Relaxed structures from a DFT study of a Si vacancy near the interface of pseudomorphic Si0.75Ge0.25 on Si(001)

They can include metastable forms and reference structures, such as a clean host or a free molecule. Learned potentials proposed many of the starting structures, and made any amorphous part.

A periodic cell (Ge30Si209), relaxed in r2SCAN:
239
Lattice="12.174 0 0 0 12.174 0 0 0 32.9198" pbc="T T T"
Si 7.91 0.604 0.692
Si 11.558 1.852 0.699
Si 3.043 3.033 0.716
Si 6.684 4.282 0.694
Ge 10.34 5.473 0.715
Si 1.829 6.683 0.71
Si 5.47 7.925 0.709
Ge 9.12 9.136 0.716
Ge 0.627 10.311 0.692
Si 4.271 11.567 0.715
Ge 0.009 0.024 2.092
Si 3.66 1.216 2.084
Ge 7.309 2.443 2.092
Si 10.967 3.634 2.109
Si 2.41 4.852 2.065
Si 6.107 6.107 2.057
Si 9.749 7.308 2.12
Si 1.23 8.481 2.107
Si 4.857 9.74 2.088
Si 8.471 10.979 2.089
Ge 4.251 5.498 3.442
Si 7.911 6.71 3.44
Si 1.862 0.61 3.469
Si 5.468 1.798 3.467
Si 9.163 3.03 3.482
Si 0.603 4.275 3.461
Si 11.58 7.894 3.476
Si 3.039 9.137 3.466
Si 6.67 10.353 3.464
Ge 10.304 11.567 3.499
Si 6.088 0.003 4.843
Si 3.613 7.321 4.843
Si 7.295 8.517 4.793
Si 10.972 9.709 4.831
Si 2.464 10.974 4.827
Si 9.721 1.243 4.897
Ge 1.209 2.435 4.87
Ge 4.869 3.628 4.88
Ge 8.532 4.879 4.857
Si 0.005 6.078 4.857
Si 7.887 0.64 6.226
Si 1.823 6.684 6.226
Ge 5.479 7.885 6.207
Ge 9.135 9.08 6.205
Ge 0.619 10.367 6.224
Si 4.26 11.614 6.204
Si 11.535 1.825 6.272
Si 3.03 3.05 6.285
Si 6.707 4.254 6.265
Si 10.383 5.466 6.253
Si -0.001 0.027 7.644
Si 3.655 1.225 7.621
Si 7.303 2.44 7.622
Si 10.959 3.651 7.64
Si 2.429 4.878 7.625
Si 6.08 6.054 7.627
Si 9.723 7.25 7.621
Si 1.209 8.499 7.585
Ge 4.88 9.785 7.602
Ge 8.538 10.975 7.616
Si 1.832 0.63 8.991
Si 5.475 1.854 8.981
Si 9.126 3.031 8.997
Si 0.614 4.266 9.002
Si 4.261 5.447 8.99
Si 7.905 6.651 8.976
Ge 11.556 7.915 9.004
Ge 3.005 9.144 9.002
Si 6.709 10.354 9.002
Si 10.375 11.574 9.024
Ge 6.115 0.026 10.375
Si 9.732 1.213 10.367
Si 1.252 2.453 10.361
Si 4.866 3.646 10.381
Si 8.488 4.845 10.354
Si 0.027 6.076 10.386
Ge 3.659 7.27 10.409
Ge 7.314 8.504 10.378
Si 10.953 9.761 10.412
Si 2.376 10.987 10.375
Ge 11.589 1.797 11.746
Si 6.688 4.258 11.749
Ge 10.323 5.506 11.734
Si 7.949 0.627 11.783
Si 3.045 3.055 11.759
Si 1.81 6.674 11.794
Si 5.498 7.875 11.794
Si 9.137 9.159 11.779
Si 0.606 10.343 11.771
Ge 4.219 11.581 11.761
Si 3.613 1.243 13.148
Si 7.321 2.454 13.12
Si 9.7 7.334 13.138
Si 1.238 8.525 13.127
Ge 10.954 3.658 13.177
Si 2.448 4.864 13.151
Si 6.095 6.061 13.155
Ge 4.878 9.716 13.179
Si 8.528 10.973 13.151
Si 0.009 12.137 13.164
Si 1.828 0.575 14.517
Ge 5.48 1.835 14.522
Si 9.088 3.068 14.534
Si 0.645 4.257 14.522
Si 4.266 5.474 14.528
Si 7.908 6.697 14.521
Ge 11.552 7.945 14.51
Si 6.728 10.364 14.544
Si 10.35 11.56 14.519
Si 3.022 9.106 14.551
Ge 9.715 1.225 15.915
Ge 1.229 2.418 15.918
Si 4.875 3.678 15.926
Si 8.502 4.88 15.905
Ge 0.012 6.07 15.927
Si 3.66 7.292 15.903
Si 7.313 8.524 15.884
Si 10.943 9.774 15.92
Si 2.438 10.945 15.899
Si 6.095 12.163 15.92
Si 7.882 0.602 17.318
Si 11.555 1.836 17.314
Si 3.077 3.046 17.299
Si 6.695 4.269 17.294
Si 10.313 5.457 17.285
Si 1.86 6.698 17.297
Si 5.495 7.913 17.251
Si 9.117 9.136 17.264
Si 0.609 10.362 17.267
Si 4.264 11.565 17.263
Si 0.002 0.004 18.647
Si 6.08 6.1 18.649
Si 9.704 7.3 18.613
Si 1.222 8.532 18.627
Si 4.902 9.743 18.608
Si 3.666 1.208 18.65
Si 7.297 2.442 18.675
Si 10.943 3.659 18.669
Si 2.441 4.864 18.654
Si 8.522 10.946 18.659
Si 11.535 7.899 19.943
Si 3.079 9.15 19.949
Si 1.826 0.613 20.006
Si 5.469 1.827 20.039
Si 9.133 3.04 20.041
Si 0.613 4.265 20.012
Si 4.252 5.488 20.013
Si 7.902 6.703 20.02
Si 6.699 10.341 20.023
Si 10.361 11.555 20.008
Si 0.005 6.123 21.34
Si 3.632 7.343 21.344
Si 10.976 9.702 21.342
Si 2.434 10.931 21.339
Si 9.746 1.191 21.384
Si 1.217 2.437 21.378
Si 4.861 3.676 21.386
Si 8.535 4.886 21.391
Si 7.301 8.521 21.402
Si 6.071 12.159 21.392
Si 7.909 0.586 22.741
Si 11.606 1.707 22.74
Si 3 3.166 22.742
Si 6.7 4.279 22.742
Si 10.398 5.471 22.737
Si 1.708 7.058 22.676
Si 5.438 7.94 22.741
Si 9.169 9.103 22.74
Si 0.728 9.993 22.671
Si 4.211 11.577 22.741
Si 3.606 1.273 24.081
Si 7.305 2.433 24.087
Si 11 3.6 24.08
Si 2.379 5.109 24.052
Si 6.134 6.132 24.096
Si 9.967 7.351 24.125
Si 4.639 9.693 24.124
Si 8.473 10.91 24.097
Si 0.052 11.939 24.051
Si 1.8 0.573 25.436
Si 5.459 1.831 25.436
Si 9.149 3.036 25.437
Si 0.631 4.302 25.437
Si 4.263 5.531 25.436
Si 8.027 6.734 25.435
Si 6.58 10.306 25.436
Si 10.344 11.512 25.438
Si 11.909 8.018 25.501
Si 2.695 9.027 25.497
Si 9.754 1.199 26.786
Si 1.216 2.438 26.777
Si 4.854 3.67 26.781
Si 8.541 4.874 26.793
Si 0.029 6.103 26.837
Si 3.617 7.316 26.83
Si 7.305 8.52 26.797
Si 10.988 9.729 26.836
Si 2.401 10.943 26.831
Si 6.062 12.165 26.792
Si 7.91 0.598 28.14
Si 6.69 4.267 28.141
Si 11.568 1.84 28.157
Si 3.043 3.035 28.153
Si 10.347 5.489 28.171
Si 1.84 6.666 28.223
Si 5.476 7.915 28.161
Si 9.13 9.128 28.168
Si 0.596 10.381 28.223
Si 4.254 11.551 28.171
Si 3.648 1.215 29.525
Si 7.298 2.431 29.504
Si 10.958 3.658 29.531
Si 6.074 6.079 29.518
Si 9.726 7.304 29.531
Si 1.22 8.525 29.543
Si 4.877 9.732 29.528
Si 8.523 10.964 29.523
Si 12.171 0.035 29.555
Si 2.443 4.84 29.555
Si 1.832 0.62 30.905
Si 5.478 1.824 30.886
Si 9.119 3.041 30.878
Si 0.61 4.254 30.903
Si 4.264 5.467 30.906
Si 7.894 6.695 30.884
Si 11.559 7.91 30.886
Si 3.056 9.123 30.896
Si 6.698 10.351 30.889
Si 10.342 11.585 30.893
Si 8.493 4.863 32.235
Si 0.016 6.096 32.249
Si 7.275 8.515 32.243
Si 10.949 9.742 32.223
Si 2.474 10.962 32.244
Si 6.087 0 32.255
Si 9.732 1.227 32.263
Si 1.219 2.437 32.271
Si 4.866 3.644 32.266
Si 3.652 7.298 32.268

A periodic cell (Ge30Si209, charge +2), relaxed in HSE06:
239
Lattice="12.174 0 0 0 12.174 0 0 0 32.9198" pbc="T T T"
Si 7.916 0.605 0.68
Si 11.564 1.857 0.69
Si 3.037 3.034 0.709
Si 6.677 4.287 0.682
Ge 10.338 5.479 0.712
Si 1.829 6.685 0.709
Si 5.469 7.929 0.705
Ge 9.12 9.138 0.714
Ge 0.63 10.311 0.693
Si 4.274 11.566 0.711
Si 6.105 6.11 2.05
Ge 0.012 0.029 2.089
Si 3.662 1.217 2.076
Ge 7.309 2.447 2.08
Si 10.967 3.635 2.103
Si 2.406 4.851 2.06
Si 9.749 7.312 2.121
Si 1.231 8.48 2.11
Si 4.857 9.741 2.087
Si 8.47 10.985 2.084
Ge 4.248 5.499 3.437
Si 7.909 6.711 3.434
Si 1.867 0.614 3.466
Si 5.469 1.799 3.46
Si 9.163 3.031 3.476
Si 0.601 4.278 3.458
Si 11.581 7.895 3.476
Si 3.04 9.139 3.465
Si 6.67 10.358 3.459
Ge 10.304 11.571 3.498
Si 6.088 0.006 4.839
Si 3.61 7.322 4.84
Si 7.294 8.519 4.786
Si 10.973 9.71 4.828
Si 2.467 10.977 4.823
Si 9.718 1.248 4.896
Ge 1.208 2.437 4.869
Ge 4.869 3.628 4.878
Ge 8.532 4.881 4.854
Si 0.004 6.079 4.856
Si 7.885 0.644 6.224
Si 1.822 6.684 6.224
Ge 5.48 7.886 6.205
Ge 9.134 9.079 6.202
Ge 0.62 10.371 6.223
Si 4.261 11.62 6.2
Si 11.533 1.828 6.272
Si 3.029 3.052 6.286
Si 6.708 4.254 6.265
Si 10.384 5.466 6.253
Si 12.173 0.031 7.644
Si 3.655 1.228 7.62
Si 7.303 2.442 7.622
Si 10.958 3.652 7.641
Si 2.428 4.881 7.625
Si 6.079 6.054 7.626
Si 9.721 7.248 7.62
Si 1.207 8.5 7.582
Ge 4.881 9.79 7.599
Ge 8.539 10.978 7.613
Si 1.833 0.634 8.99
Si 5.476 1.858 8.98
Si 9.125 3.032 8.997
Si 0.614 4.268 9.002
Si 4.261 5.445 8.989
Si 7.903 6.649 8.976
Ge 11.554 7.917 9.004
Ge 3.005 9.146 9.001
Si 6.711 10.357 9.003
Si 10.376 11.577 9.025
Ge 6.117 0.031 10.378
Si 9.73 1.214 10.368
Si 1.254 2.456 10.36
Si 4.866 3.647 10.383
Si 8.483 4.843 10.355
Si 0.026 6.077 10.385
Ge 3.658 7.269 10.409
Ge 7.314 8.504 10.379
Si 10.951 9.765 10.413
Si 2.373 10.99 10.374
Ge 11.59 1.798 11.745
Ge 10.318 5.511 11.734
Si 7.952 0.631 11.79
Si 3.046 3.056 11.76
Si 6.686 4.258 11.754
Si 1.808 6.673 11.795
Si 5.498 7.871 11.798
Si 9.136 9.165 11.782
Si 0.606 10.345 11.77
Ge 4.22 11.581 11.762
Si 7.322 2.456 13.129
Si 9.693 7.34 13.14
Si 1.24 8.526 13.123
Si 3.611 1.243 13.15
Ge 10.952 3.661 13.178
Si 2.447 4.864 13.151
Si 6.093 6.059 13.162
Ge 4.879 9.714 13.183
Si 8.529 10.976 13.157
Si 0.01 12.136 13.164
Si 1.828 0.573 14.518
Ge 5.479 1.83 14.531
Si 9.088 3.078 14.543
Si 0.647 4.258 14.523
Si 4.261 5.473 14.53
Si 7.904 6.704 14.528
Ge 11.552 7.95 14.506
Si 10.355 11.562 14.521
Si 3.019 9.105 14.551
Si 6.731 10.36 14.552
Ge 9.719 1.228 15.918
Ge 1.23 2.417 15.921
Si 4.868 3.678 15.931
Si 8.503 4.893 15.914
Ge 0.015 6.074 15.925
Si 3.657 7.294 15.904
Si 7.312 8.525 15.901
Si 10.944 9.775 15.922
Si 2.433 10.943 15.899
Si 6.091 12.152 15.929
Si 7.886 0.595 17.314
Si 11.562 1.837 17.325
Si 3.07 3.047 17.311
Si 6.688 4.278 17.288
Si 10.323 5.466 17.291
Si 1.861 6.703 17.3
Si 5.482 7.919 17.26
Si 9.128 9.132 17.274
Si 0.607 10.36 17.269
Si 4.252 11.557 17.269
Si 7.296 2.443 18.645
Si 9.729 7.304 18.633
Si 1.222 8.533 18.634
Si 4.875 9.74 18.628
Si 3.662 1.202 18.655
Si 10.945 3.666 18.674
Si 2.441 4.876 18.663
Si 6.076 6.108 18.65
Si 8.523 10.939 18.662
Si 0.002 12.167 18.656
Si 1.816 0.609 20.016
Si 5.478 1.832 20.011
Si 9.121 3.037 20.014
Si 0.621 4.27 20.021
Si 4.251 5.484 20.025
Si 7.911 6.7 20.003
Si 11.565 7.91 19.98
Si 3.047 9.14 19.987
Si 6.688 10.346 20.006
Si 10.361 11.562 20.02
Si 6.093 0.006 21.362
Si 9.734 1.206 21.373
Si 1.216 2.438 21.378
Si 4.871 3.663 21.375
Si 8.511 4.867 21.36
Si 12.15 6.117 21.383
Si 3.646 7.349 21.385
Si 7.299 8.522 21.358
Si 10.957 9.696 21.382
Si 2.461 10.937 21.384
Si 7.909 0.606 22.731
Si 11.566 1.804 22.717
Si 3.038 3.071 22.72
Si 6.698 4.261 22.731
Si 10.341 5.451 22.721
Si 1.825 6.685 22.714
Si 5.487 7.917 22.73
Si 9.116 9.13 22.727
Si 0.604 10.37 22.708
Si 4.266 11.598 22.727
Si 3.645 1.245 24.093
Si 7.305 2.434 24.087
Si 10.96 3.631 24.092
Si 2.433 4.903 24.119
Si 6.107 6.095 24.084
Si 9.765 7.301 24.055
Si 4.839 9.745 24.058
Si 8.499 10.95 24.086
Si 12.171 12.148 24.12
Si 1.824 0.627 25.45
Si 5.478 1.832 25.447
Si 9.129 3.039 25.448
Si 0.608 4.251 25.449
Si 4.286 5.479 25.45
Si 7.935 6.698 25.457
Si 11.542 7.902 25.466
Si 3.055 9.147 25.46
Si 6.671 10.346 25.458
Si 10.32 11.57 25.453
Si 6.075 0.003 26.804
Si 9.733 1.224 26.818
Si 1.217 2.44 26.822
Si 4.874 3.65 26.812
Si 8.527 4.866 26.805
Si 0.038 6.088 26.797
Si 3.623 7.293 26.785
Si 7.305 8.522 26.797
Si 10.984 9.76 26.792
Si 2.396 10.962 26.793
Si 7.904 0.61 28.168
Si 11.563 1.832 28.174
Si 3.048 3.048 28.171
Si 6.696 4.261 28.169
Si 10.342 5.493 28.158
Si 1.832 6.7 28.186
Si 5.473 7.926 28.151
Si 9.134 9.121 28.158
Si 0.607 10.354 28.186
Si 4.26 11.553 28.16
Si 0.001 0.011 29.536
Si 3.642 1.215 29.524
Si 7.298 2.433 29.531
Si 10.966 3.664 29.529
Si 2.44 4.868 29.535
Si 6.068 6.086 29.514
Si 9.738 7.306 29.523
Si 1.221 8.527 29.537
Si 4.866 9.734 29.52
Si 8.53 10.962 29.519
Si 1.828 0.61 30.896
Si 5.472 1.821 30.892
Si 9.125 3.05 30.882
Si 0.616 4.269 30.893
Si 4.256 5.482 30.899
Si 7.894 6.705 30.873
Si 11.563 7.912 30.883
Si 3.054 9.126 30.894
Si 6.698 10.347 30.878
Si 10.35 11.576 30.886
Si 8.49 4.872 32.228
Si 0.018 6.1 32.247
Si 7.274 8.518 32.238
Si 10.952 9.74 32.222
Si 2.475 10.962 32.242
Si 6.089 12.171 32.25
Si 9.744 1.226 32.252
Si 1.22 2.44 32.253
Si 4.854 3.65 32.257
Si 3.65 7.305 32.269

A periodic cell (Ge30Si209, charge +1, net moment 1 μB), relaxed in HSE06:
239
Lattice="12.174 0 0 0 12.174 0 0 0 32.9198" pbc="T T T"
Si 7.915 0.585 0.669
Si 11.566 1.84 0.684
Si 3.037 3.015 0.7
Si 6.672 4.264 0.668
Ge 10.337 5.463 0.706
Si 1.828 6.67 0.703
Si 5.465 7.912 0.697
Ge 9.115 9.123 0.704
Ge 0.629 10.295 0.687
Si 4.27 11.549 0.705
Si 6.103 6.091 2.038
Ge 0.014 0.015 2.085
Si 3.662 1.202 2.072
Ge 7.312 2.43 2.071
Si 10.969 3.62 2.097
Si 2.406 4.836 2.052
Si 9.748 7.299 2.113
Si 1.231 8.466 2.105
Si 4.856 9.726 2.081
Si 8.469 10.97 2.079
Ge 4.248 5.488 3.432
Si 7.906 6.699 3.427
Si 1.868 0.603 3.464
Si 5.47 1.788 3.455
Si 9.164 3.021 3.471
Si 0.602 4.268 3.454
Si 11.579 7.886 3.472
Si 3.039 9.129 3.463
Si 6.668 10.346 3.455
Ge 10.303 11.562 3.494
Ge 8.534 4.873 4.85
Si 3.611 7.313 4.838
Si 7.294 8.508 4.782
Si 10.974 9.702 4.826
Si 2.469 10.969 4.823
Si 6.089 12.172 4.837
Si 9.72 1.24 4.893
Ge 1.21 2.429 4.868
Ge 4.871 3.619 4.875
Si 0.005 6.071 4.854
Si 7.886 0.641 6.223
Si 1.822 6.68 6.224
Ge 5.48 7.882 6.204
Ge 9.133 9.075 6.2
Ge 0.62 10.368 6.223
Si 4.262 11.617 6.201
Si 11.533 1.824 6.272
Si 3.031 3.049 6.286
Si 6.709 4.251 6.264
Si 10.384 5.462 6.252
Si 0.001 0.03 7.647
Si 3.658 1.226 7.623
Si 7.305 2.44 7.623
Si 10.959 3.651 7.642
Si 2.43 4.879 7.626
Si 6.082 6.052 7.628
Si 9.723 7.246 7.621
Si 1.21 8.498 7.584
Ge 4.884 9.788 7.602
Ge 8.542 10.976 7.615
Si 1.835 0.636 8.994
Si 5.478 1.86 8.985
Si 9.126 3.035 9.001
Si 0.615 4.271 9.004
Si 4.263 5.448 8.992
Si 7.905 6.652 8.98
Ge 11.555 7.921 9.007
Ge 3.006 9.149 9.005
Si 6.713 10.361 9.007
Si 10.377 11.58 9.03
Ge 6.121 0.036 10.386
Si 9.733 1.219 10.375
Si 1.256 2.461 10.364
Si 4.87 3.651 10.388
Si 8.487 4.849 10.36
Si 0.029 6.082 10.39
Ge 3.663 7.274 10.414
Ge 7.321 8.511 10.386
Si 10.956 9.77 10.42
Si 2.378 10.995 10.381
Ge 10.32 5.521 11.741
Si 7.955 0.641 11.8
Ge 11.591 1.808 11.754
Si 3.046 3.066 11.764
Si 6.689 4.266 11.762
Si 1.811 6.683 11.8
Si 5.504 7.881 11.805
Si 9.141 9.177 11.793
Si 0.609 10.354 11.778
Ge 4.223 11.589 11.772
Si 7.324 2.469 13.14
Si 1.245 8.537 13.131
Si 3.611 1.256 13.157
Ge 10.956 3.674 13.188
Si 2.452 4.876 13.156
Si 6.1 6.072 13.17
Si 9.7 7.351 13.152
Ge 4.886 9.723 13.194
Si 8.537 10.99 13.172
Si 0.014 12.148 13.175
Si 1.83 0.59 14.531
Ge 5.475 1.848 14.539
Si 0.652 4.274 14.531
Si 4.265 5.493 14.536
Si 7.91 6.717 14.541
Ge 11.558 7.965 14.519
Si 10.361 11.583 14.54
Si 9.091 3.096 14.556
Si 3.023 9.119 14.562
Si 6.738 10.373 14.566
Ge 9.731 1.257 15.939
Ge 1.236 2.439 15.934
Si 4.87 3.702 15.938
Si 8.512 4.911 15.932
Ge 0.027 6.091 15.938
Si 3.662 7.309 15.916
Si 7.322 8.537 15.92
Si 10.952 9.791 15.936
Si 2.436 10.958 15.91
Si 6.087 12.169 15.933
Si 7.882 0.619 17.312
Si 3.076 3.079 17.322
Si 6.689 4.3 17.299
Si 10.337 5.486 17.309
Si 1.869 6.724 17.321
Si 5.486 7.936 17.275
Si 9.141 9.146 17.294
Si 0.613 10.381 17.287
Si 4.253 11.573 17.282
Si 11.573 1.877 17.354
Si 4.867 9.752 18.646
Si 0.004 0.023 18.664
Si 3.664 1.232 18.653
Si 7.3 2.463 18.652
Si 10.977 3.715 18.718
Si 2.447 4.902 18.688
Si 6.078 6.126 18.669
Si 9.76 7.321 18.659
Si 1.229 8.555 18.656
Si 8.516 10.968 18.653
Si 1.827 0.641 20.015
Si 5.481 1.843 20.017
Si 9.129 3.061 20.017
Si 7.927 6.713 20.004
Si 11.588 7.938 20.029
Si 3.046 9.158 20.024
Si 6.692 10.36 20.007
Si 10.344 11.588 20.007
Si 0.642 4.357 20.098
Si 4.253 5.513 20.056
Si 6.083 0.009 21.369
Si 9.732 1.23 21.369
Si 1.222 2.469 21.382
Si 4.88 3.672 21.381
Si 8.535 4.888 21.367
Si 3.643 7.359 21.428
Si 7.321 8.535 21.353
Si 10.96 9.761 21.366
Si 2.428 10.977 21.38
Si 0.079 6.226 21.514
Si 7.908 0.612 22.725
Si 11.559 1.843 22.717
Si 3.049 3.072 22.732
Si 6.716 4.266 22.732
Si 10.373 5.485 22.726
Si 5.515 7.921 22.717
Si 9.131 9.159 22.715
Si 0.589 10.382 22.72
Si 4.253 11.576 22.726
Si 1.904 6.904 22.988
Si 9.73 7.31 24.042
Si 12.15 0.009 24.076
Si 3.64 1.227 24.087
Si 7.303 2.43 24.087
Si 10.958 3.657 24.091
Si 2.459 4.904 24.117
Si 6.099 6.087 24.082
Si 4.811 9.708 24.055
Si 8.48 10.951 24.084
Si 2.898 8.908 25.219
Si 1.813 0.575 25.427
Si 5.478 1.802 25.44
Si 9.133 3.03 25.443
Si 0.628 4.225 25.439
Si 6.645 10.319 25.438
Si 10.317 11.57 25.428
Si 4.302 5.432 25.47
Si 7.92 6.685 25.463
Si 11.402 7.838 25.575
Si 2.376 10.813 26.654
Si 9.726 1.207 26.81
Si 1.222 2.398 26.807
Si 4.888 3.608 26.817
Si 8.525 4.849 26.804
Si 0.042 6.038 26.817
Si 3.634 7.27 26.756
Si 7.291 8.511 26.794
Si 10.96 9.77 26.803
Si 6.062 12.142 26.794
Si 5.458 7.896 28.137
Si 4.207 11.479 28.081
Si 7.892 0.586 28.156
Si 11.564 1.808 28.163
Si 3.047 3.013 28.161
Si 6.7 4.234 28.173
Si 10.334 5.463 28.169
Si 1.849 6.677 28.174
Si 9.113 9.104 28.16
Si 0.624 10.323 28.151
Si 3.631 1.153 29.479
Si 7.298 2.405 29.528
Si 10.964 3.633 29.53
Si 2.442 4.841 29.523
Si 6.067 6.067 29.505
Si 9.735 7.288 29.521
Si 1.219 8.503 29.521
Si 4.857 9.712 29.495
Si 8.522 10.948 29.518
Si 0.01 12.155 29.512
Si 1.828 0.585 30.881
Si 5.456 1.782 30.863
Si 9.123 3.022 30.882
Si 0.618 4.248 30.887
Si 4.256 5.459 30.89
Si 7.89 6.683 30.867
Si 11.564 7.893 30.874
Si 3.052 9.106 30.88
Si 6.682 10.328 30.863
Si 10.356 11.553 30.87
Si 9.749 1.2 32.246
Si 1.222 2.417 32.243
Si 4.85 3.618 32.237
Si 8.49 4.851 32.222
Si 0.018 6.081 32.239
Si 7.268 8.501 32.227
Si 10.952 9.721 32.214
Si 2.473 10.941 32.232
Si 6.084 12.15 32.241
Si 3.648 7.285 32.258

A periodic cell (Ge30Si209), relaxed in HSE06:
239
Lattice="12.174 0 0 0 12.174 0 0 0 32.9198" pbc="T T T"
Si 7.924 0.608 0.639
Si 6.669 4.279 0.641
Si 11.569 1.857 0.663
Si 3.031 3.03 0.682
Ge 10.342 5.478 0.688
Si 1.828 6.684 0.688
Si 5.468 7.924 0.674
Ge 9.12 9.138 0.682
Ge 0.631 10.307 0.67
Si 4.27 11.562 0.689
Si 2.403 4.847 2.04
Si 6.103 6.102 2.02
Ge 0.015 0.028 2.068
Si 3.659 1.214 2.056
Ge 7.31 2.444 2.05
Si 10.969 3.634 2.083
Si 9.75 7.313 2.098
Si 1.231 8.477 2.093
Si 4.857 9.736 2.064
Si 8.473 10.988 2.055
Si 5.47 1.796 3.44
Si 0.601 4.276 3.445
Ge 4.248 5.495 3.419
Si 7.907 6.707 3.412
Si 6.672 10.358 3.437
Si 1.867 0.611 3.453
Si 9.162 3.03 3.457
Si 11.58 7.894 3.463
Si 3.042 9.136 3.452
Ge 10.304 11.571 3.48
Si 6.088 0.004 4.826
Ge 8.532 4.879 4.84
Si 0.004 6.077 4.848
Si 3.611 7.318 4.83
Si 7.294 8.517 4.77
Si 10.973 9.71 4.817
Si 2.469 10.975 4.814
Si 9.717 1.246 4.884
Ge 1.209 2.435 4.862
Ge 4.87 3.625 4.865
Si 7.885 0.642 6.218
Si 10.382 5.464 6.248
Si 1.822 6.682 6.22
Ge 5.481 7.885 6.197
Ge 9.133 9.077 6.195
Ge 0.62 10.369 6.218
Si 4.263 11.619 6.195
Si 11.531 1.826 6.268
Si 3.031 3.05 6.282
Si 6.708 4.253 6.259
Si 12.172 0.029 7.646
Si 3.657 1.226 7.621
Si 7.303 2.44 7.622
Si 10.956 3.651 7.642
Si 2.429 4.879 7.626
Si 6.081 6.053 7.627
Si 9.72 7.246 7.62
Si 1.208 8.498 7.583
Ge 4.883 9.788 7.6
Ge 8.538 10.975 7.614
Si 1.834 0.632 8.995
Si 5.478 1.855 8.987
Si 9.124 3.031 9.005
Si 0.613 4.267 9.007
Si 4.263 5.444 8.995
Si 7.903 6.648 8.984
Ge 11.553 7.916 9.01
Ge 3.006 9.144 9.007
Si 6.711 10.354 9.012
Si 10.375 11.576 9.032
Ge 6.118 0.029 10.392
Si 9.729 1.213 10.381
Si 1.254 2.454 10.368
Si 4.868 3.645 10.395
Si 8.483 4.843 10.368
Si 0.025 6.076 10.397
Ge 3.66 7.267 10.422
Ge 7.315 8.502 10.397
Si 10.951 9.764 10.425
Si 2.375 10.988 10.385
Si 7.952 0.631 11.811
Ge 11.59 1.798 11.76
Si 3.046 3.054 11.774
Si 6.687 4.255 11.775
Ge 10.317 5.512 11.753
Si 1.808 6.67 11.81
Si 5.498 7.865 11.821
Si 9.138 9.168 11.805
Si 0.607 10.344 11.785
Ge 4.22 11.577 11.781
Si 1.239 8.525 13.141
Si 3.608 1.241 13.17
Si 7.322 2.455 13.157
Ge 10.957 3.661 13.199
Si 2.448 4.861 13.169
Si 6.092 6.053 13.194
Si 9.693 7.341 13.167
Ge 4.882 9.71 13.21
Si 8.533 10.98 13.189
Si 0.01 12.135 13.183
Si 1.824 0.573 14.544
Si 0.652 4.256 14.549
Ge 11.555 7.95 14.535
Ge 5.471 1.828 14.558
Si 9.095 3.078 14.571
Si 4.255 5.464 14.565
Si 7.903 6.704 14.562
Si 3.016 9.102 14.578
Si 6.734 10.358 14.587
Si 10.361 11.569 14.556
Si 8.514 4.891 15.945
Si 3.653 7.291 15.936
Si 7.313 8.524 15.947
Si 2.425 10.94 15.927
Ge 9.737 1.241 15.963
Ge 1.231 2.416 15.954
Si 4.853 3.664 15.974
Ge 0.026 6.074 15.954
Si 10.949 9.776 15.954
Si 6.081 12.151 15.961
Si 7.886 0.597 17.333
Si 6.689 4.274 17.306
Si 10.339 5.468 17.328
Si 1.864 6.703 17.346
Si 5.47 7.922 17.302
Si 9.142 9.127 17.316
Si 0.607 10.358 17.314
Si 4.237 11.553 17.305
Si 11.579 1.858 17.39
Si 3.056 3.025 17.374
Si 3.623 1.163 18.728
Si 7.296 2.442 18.668
Si 10.985 3.704 18.748
Si 2.444 4.874 18.709
Si 6.085 6.098 18.67
Si 9.772 7.303 18.683
Si 1.222 8.532 18.689
Si 4.834 9.739 18.677
Si 8.516 10.946 18.681
Si 0 12.168 18.703
Si 5.474 1.814 20.03
Si 9.126 3.052 20.032
Si 7.929 6.695 20.006
Si 6.671 10.349 20.01
Si 10.343 11.566 20.047
Si 1.789 0.527 20.136
Si 0.65 4.351 20.142
Si 4.271 5.477 20.052
Si 11.59 7.92 20.075
Si 3.023 9.128 20.081
Si 7.301 8.521 21.333
Si 9.716 1.22 21.385
Si 1.217 2.436 21.406
Si 4.89 3.646 21.387
Si 8.553 4.888 21.383
Si 3.673 7.307 21.422
Si 10.934 9.737 21.42
Si 6.053 12.157 21.385
Si 0.126 6.237 21.578
Si 2.313 10.816 21.577
Si 7.885 0.602 22.735
Si 11.546 1.826 22.735
Si 3.059 3.048 22.737
Si 6.724 4.263 22.735
Si 10.384 5.517 22.749
Si 5.529 7.903 22.706
Si 9.077 9.14 22.704
Si 4.225 11.531 22.753
Si 0.424 10.113 23.046
Si 2.011 6.938 23.05
Si 3.639 1.207 24.094
Si 7.305 2.433 24.092
Si 10.967 3.667 24.093
Si 2.492 4.885 24.107
Si 6.118 6.087 24.086
Si 9.742 7.356 24.066
Si 4.865 9.688 24.066
Si 8.489 10.954 24.088
Si 12.113 12.163 24.107
Si 11.659 8.214 25.135
Si 2.943 8.83 25.128
Si 1.798 0.578 25.424
Si 5.478 1.801 25.44
Si 9.13 3.066 25.441
Si 0.634 4.296 25.424
Si 7.936 6.715 25.445
Si 6.671 10.325 25.446
Si 4.322 5.423 25.467
Si 10.285 11.621 25.47
Si 0.056 6.268 26.603
Si 2.375 10.777 26.598
Si 3.668 7.272 26.746
Si 9.703 1.259 26.823
Si 1.216 2.438 26.784
Si 4.904 3.61 26.817
Si 8.537 4.892 26.792
Si 7.305 8.52 26.799
Si 10.938 9.774 26.753
Si 6.066 12.146 26.791
Si 10.408 5.566 28.047
Si 4.192 11.474 28.047
Si 11.566 1.845 28.148
Si 3.045 3.03 28.144
Si 1.829 6.712 28.096
Si 5.473 7.909 28.128
Si 9.133 9.133 28.137
Si 0.608 10.336 28.096
Si 7.882 0.61 28.162
Si 6.718 4.256 28.163
Si 3.627 1.159 29.451
Si 7.297 2.431 29.525
Si 10.979 3.715 29.457
Si 2.424 4.878 29.474
Si 6.071 6.083 29.496
Si 9.746 7.31 29.484
Si 1.221 8.525 29.479
Si 4.858 9.726 29.48
Si 8.525 10.961 29.501
Si 0.017 12.171 29.475
Si 5.449 1.798 30.846
Si 9.147 3.067 30.836
Si 7.906 6.699 30.84
Si 11.571 7.912 30.843
Si 6.684 10.348 30.846
Si 10.364 11.573 30.844
Si 1.825 0.6 30.858
Si 0.618 4.275 30.855
Si 4.242 5.481 30.857
Si 3.046 9.121 30.855
Si 9.761 1.234 32.207
Si 1.22 2.438 32.214
Si 4.836 3.638 32.212
Si 8.494 4.871 32.202
Si 0.021 6.103 32.217
Si 3.644 7.302 32.237
Si 7.273 8.515 32.204
Si 10.958 9.738 32.19
Si 2.473 10.956 32.212
Si 6.085 12.167 32.224
